Relaxed structures from a DFT study of the reaction Si (adatom) + Ga (top layer) → Si (top layer) + Ga (adatom) (an adatom's exchange into the top layer) on clean GaSb(110)

They can include metastable forms and reference structures, such as a clean host or a free molecule. Learned potentials proposed many of the starting structures, and made any amorphous part.

A slab (Ga30H12Sb30Si), relaxed in r2SCAN+rVV10 with the first 24 atoms held:
73
Lattice="12.9505 0 0 0 12.2098 0 0 0 25" pbc="T T F"
H 2.158 3.586 6
H 6.475 3.586 6
H 10.792 3.586 6
H 2.158 9.691 6
H 6.475 9.691 6
H 10.792 9.691 6
H 0 0.906 6.123
H 4.317 0.906 6.123
H 8.634 0.906 6.123
H 0 7.011 6.123
H 4.317 7.011 6.123
H 8.634 7.011 6.123
Ga 0 0 7.404
Ga 4.317 0 7.404
Ga 8.634 0 7.404
Sb 2.158 4.579 7.404
Sb 6.475 4.579 7.404
Sb 10.792 4.579 7.404
Ga 0 6.105 7.404
Ga 4.317 6.105 7.404
Ga 8.634 6.105 7.404
Sb 2.158 10.684 7.404
Sb 6.475 10.684 7.404
Sb 10.792 10.684 7.404
Ga 2.153 2.969 9.518
Ga 6.481 2.968 9.518
Ga 10.792 2.983 9.523
Ga 2.149 9.073 9.514
Ga 6.485 9.073 9.514
Ga 10.792 9.079 9.522
Sb 4.317 1.45 9.572
Sb 8.643 1.448 9.574
Sb 12.942 1.448 9.574
Sb 8.639 7.545 9.584
Sb 12.946 7.545 9.584
Sb 4.317 7.56 9.56
Ga 4.317 5.978 11.644
Sb 2.153 4.477 11.707
Sb 6.482 4.477 11.706
Sb 10.792 4.478 11.723
Ga 8.638 6.017 11.729
Ga 12.947 6.017 11.729
Sb 2.142 10.598 11.687
Sb 6.492 10.598 11.687
Sb 10.792 10.564 11.727
Ga 4.317 12.107 11.69
Ga 8.652 12.126 11.709
Ga 12.933 12.127 11.709
Sb 4.317 7.634 13.695
Sb 4.317 1.439 13.837
Sb 0.017 1.476 13.851
Sb 8.617 1.476 13.85
Ga 2.194 3.012 13.934
Ga 6.44 3.011 13.932
Ga 10.792 2.995 13.944
Sb 0.02 7.546 13.898
Sb 8.615 7.547 13.898
Ga 2.142 9.143 13.912
Ga 6.492 9.143 13.911
Ga 10.793 9.08 13.963
Ga 0.004 11.68 15.527
Ga 4.317 11.665 15.537
Ga 8.631 11.68 15.526
Ga 0.057 5.548 15.625
Ga 8.577 5.549 15.624
Ga 4.322 6.271 15.868
Sb 10.792 4.255 16.297
Sb 2.16 10.371 16.281
Sb 6.475 10.37 16.28
Sb 10.792 10.396 16.29
Sb 2.13 4.055 16.375
Sb 6.502 4.057 16.37
Si 4.316 4.997 17.743

A slab (Ga30H12Sb30Si), relaxed in r2SCAN+rVV10 with the first 24 atoms held:
73
Lattice="12.9505 0 0 0 12.2098 0 0 0 25" pbc="T T F"
H 2.158 3.586 6
H 6.475 3.586 6
H 10.792 3.586 6
H 2.158 9.691 6
H 6.475 9.691 6
H 10.792 9.691 6
H 0 0.906 6.123
H 4.317 0.906 6.123
H 8.634 0.906 6.123
H 0 7.011 6.123
H 4.317 7.011 6.123
H 8.634 7.011 6.123
Ga 0 0 7.404
Ga 4.317 0 7.404
Ga 8.634 0 7.404
Sb 2.158 4.579 7.404
Sb 6.475 4.579 7.404
Sb 10.792 4.579 7.404
Ga 0 6.105 7.404
Ga 4.317 6.105 7.404
Ga 8.634 6.105 7.404
Sb 2.158 10.684 7.404
Sb 6.475 10.684 7.404
Sb 10.792 10.684 7.404
Ga 2.142 2.966 9.515
Ga 6.492 2.967 9.515
Ga 10.792 2.983 9.526
Ga 2.156 9.066 9.503
Ga 6.478 9.065 9.503
Ga 10.792 9.094 9.536
Sb 8.646 1.449 9.578
Sb 12.938 1.449 9.578
Sb 4.317 1.468 9.561
Sb 4.317 7.542 9.56
Sb 8.647 7.54 9.592
Sb 12.937 7.541 9.592
Ga 4.317 5.925 11.621
Sb 2.155 10.636 11.646
Sb 6.478 10.636 11.646
Sb 2.134 4.442 11.715
Sb 6.5 4.442 11.715
Ga 8.651 5.977 11.717
Ga 12.933 5.977 11.717
Sb 10.792 10.628 11.729
Ga 0.007 12.164 11.743
Ga 4.317 12.173 11.708
Ga 8.626 12.165 11.743
Sb 10.792 4.4 11.77
Sb 4.317 7.475 13.692
Ga 2.216 9.033 13.727
Ga 6.417 9.033 13.728
Sb 4.317 1.584 13.844
Sb 0.012 7.552 13.842
Sb 8.621 7.553 13.843
Ga 10.792 9.06 13.878
Sb 0.092 1.426 13.972
Sb 8.542 1.427 13.972
Ga 10.793 2.895 14.036
Ga 2.178 3.167 14.083
Ga 6.455 3.167 14.084
Ga 4.317 11.764 15.439
Ga 0.029 5.586 15.588
Ga 8.603 5.586 15.588
Ga 8.648 11.521 15.578
Ga 12.937 11.52 15.579
Ga 4.316 6.429 16.102
Sb 2.336 10.227 16.13
Sb 6.299 10.227 16.132
Sb 10.792 4.302 16.299
Sb 10.792 10.192 16.327
Sb 2.303 4.567 16.359
Sb 6.33 4.567 16.36
Si 4.316 8.562 17.487

A slab (Ga30H12Sb30Si), relaxed in r2SCAN+rVV10 with the first 24 atoms held:
73
Lattice="12.9505 0 0 0 12.2098 0 0 0 25" pbc="T T F"
H 2.158 3.586 6
H 6.475 3.586 6
H 10.792 3.586 6
H 2.158 9.691 6
H 6.475 9.691 6
H 10.792 9.691 6
H 0 0.906 6.123
H 4.317 0.906 6.123
H 8.634 0.906 6.123
H 0 7.011 6.123
H 4.317 7.011 6.123
H 8.634 7.011 6.123
Ga 0 0 7.404
Ga 4.317 0 7.404
Ga 8.634 0 7.404
Sb 2.158 4.579 7.404
Sb 6.475 4.579 7.404
Sb 10.792 4.579 7.404
Ga 0 6.105 7.404
Ga 4.317 6.105 7.404
Ga 8.634 6.105 7.404
Sb 2.158 10.684 7.404
Sb 6.475 10.684 7.404
Sb 10.792 10.684 7.404
Ga 2.151 2.974 9.527
Ga 6.476 2.957 9.498
Ga 10.8 2.975 9.527
Ga 2.146 9.078 9.518
Ga 6.474 9.075 9.512
Ga 10.806 9.077 9.517
Sb 0.001 1.437 9.589
Sb 4.308 1.447 9.574
Sb 8.644 1.447 9.571
Sb 0.002 7.538 9.583
Sb 4.309 7.558 9.572
Sb 8.641 7.56 9.569
Sb 6.477 4.506 11.642
Sb 2.156 4.467 11.734
Sb 10.796 4.466 11.731
Ga 0.001 6.004 11.723
Ga 4.296 6.009 11.693
Ga 8.658 6.008 11.687
Sb 2.14 10.566 11.722
Sb 6.476 10.613 11.676
Sb 10.811 10.565 11.722
Ga 4.286 12.105 11.695
Ga 8.665 12.105 11.69
Ga -0.001 12.144 11.757
Ga 6.48 2.915 13.734
Sb 4.289 1.446 13.842
Sb 8.666 1.44 13.84
Sb 4.341 7.533 13.833
Sb 8.607 7.527 13.828
Sb 0.001 1.519 13.914
Sb -0.001 7.545 13.878
Ga 2.173 9.071 13.942
Ga 6.476 9.103 13.852
Ga 10.773 9.068 13.942
Ga 2.178 3.07 14.022
Ga 10.773 3.068 14.017
Ga 4.313 11.641 15.515
Ga 8.641 11.637 15.517
Ga -0.001 11.668 15.527
Ga 12.943 5.602 15.646
Ga 4.394 5.798 15.85
Ga 8.555 5.798 15.851
Sb 6.466 4.051 16.125
Sb 6.476 10.324 16.235
Sb 2.154 10.365 16.281
Sb 10.797 10.359 16.284
Sb 2.224 4.365 16.373
Sb 10.719 4.352 16.376
Si 6.479 6.685 16.852

A slab (Ga30H12Sb30Si), relaxed in r2SCAN+rVV10 with the first 24 atoms held:
73
Lattice="12.9505 0 0 0 12.2098 0 0 0 25" pbc="T T F"
H 2.158 3.586 6
H 6.475 3.586 6
H 10.792 3.586 6
H 2.158 9.691 6
H 6.475 9.691 6
H 10.792 9.691 6
H 0 0.906 6.123
H 4.317 0.906 6.123
H 8.634 0.906 6.123
H 0 7.011 6.123
H 4.317 7.011 6.123
H 8.634 7.011 6.123
Ga 0 0 7.404
Ga 4.317 0 7.404
Ga 8.634 0 7.404
Sb 2.158 4.579 7.404
Sb 6.475 4.579 7.404
Sb 10.792 4.579 7.404
Ga 0 6.105 7.404
Ga 4.317 6.105 7.404
Ga 8.634 6.105 7.404
Sb 2.158 10.684 7.404
Sb 6.475 10.684 7.404
Sb 10.792 10.684 7.404
Ga 2.15 2.975 9.53
Ga 6.471 2.953 9.49
Ga 10.804 2.969 9.521
Ga 2.147 9.087 9.525
Ga 6.472 9.075 9.51
Ga 10.806 9.077 9.518
Sb 0.001 1.433 9.592
Sb 4.306 1.445 9.575
Sb 8.643 1.449 9.57
Sb 0.004 7.54 9.583
Sb 4.307 7.558 9.575
Sb 8.639 7.559 9.57
Sb 6.467 4.475 11.644
Sb 2.159 4.461 11.739
Sb 10.804 4.462 11.722
Ga 0.006 6.003 11.72
Ga 4.304 5.999 11.691
Ga 8.645 5.969 11.658
Sb 2.139 10.587 11.727
Sb 6.477 10.621 11.67
Sb 10.805 10.566 11.723
Ga 4.29 12.124 11.712
Ga 8.668 12.114 11.694
Ga 12.939 12.157 11.774
Sb 8.659 1.456 13.841
Ga 6.484 2.965 13.805
Sb 4.33 7.514 13.843
Sb 8.61 7.483 13.8
Ga 6.476 9.072 13.81
Sb 4.306 1.46 13.869
Sb 12.934 1.539 13.938
Sb 0.003 7.556 13.865
Ga 2.182 9.075 13.927
Ga 10.765 9.056 13.93
Ga 2.176 3.072 14.037
Ga 10.752 3.105 14.031
Ga 4.288 11.629 15.512
Ga 8.695 11.643 15.498
Ga 0.005 11.665 15.524
Ga 12.924 5.626 15.644
Ga 4.449 5.777 15.855
Si 8.453 6.029 15.951
Sb 6.603 4.199 16.111
Sb 6.501 10.342 16.185
Sb 10.605 4.501 16.342
Sb 2.149 10.344 16.287
Sb 10.813 10.334 16.284
Sb 2.206 4.381 16.377
Ga 6.42 7.296 16.909
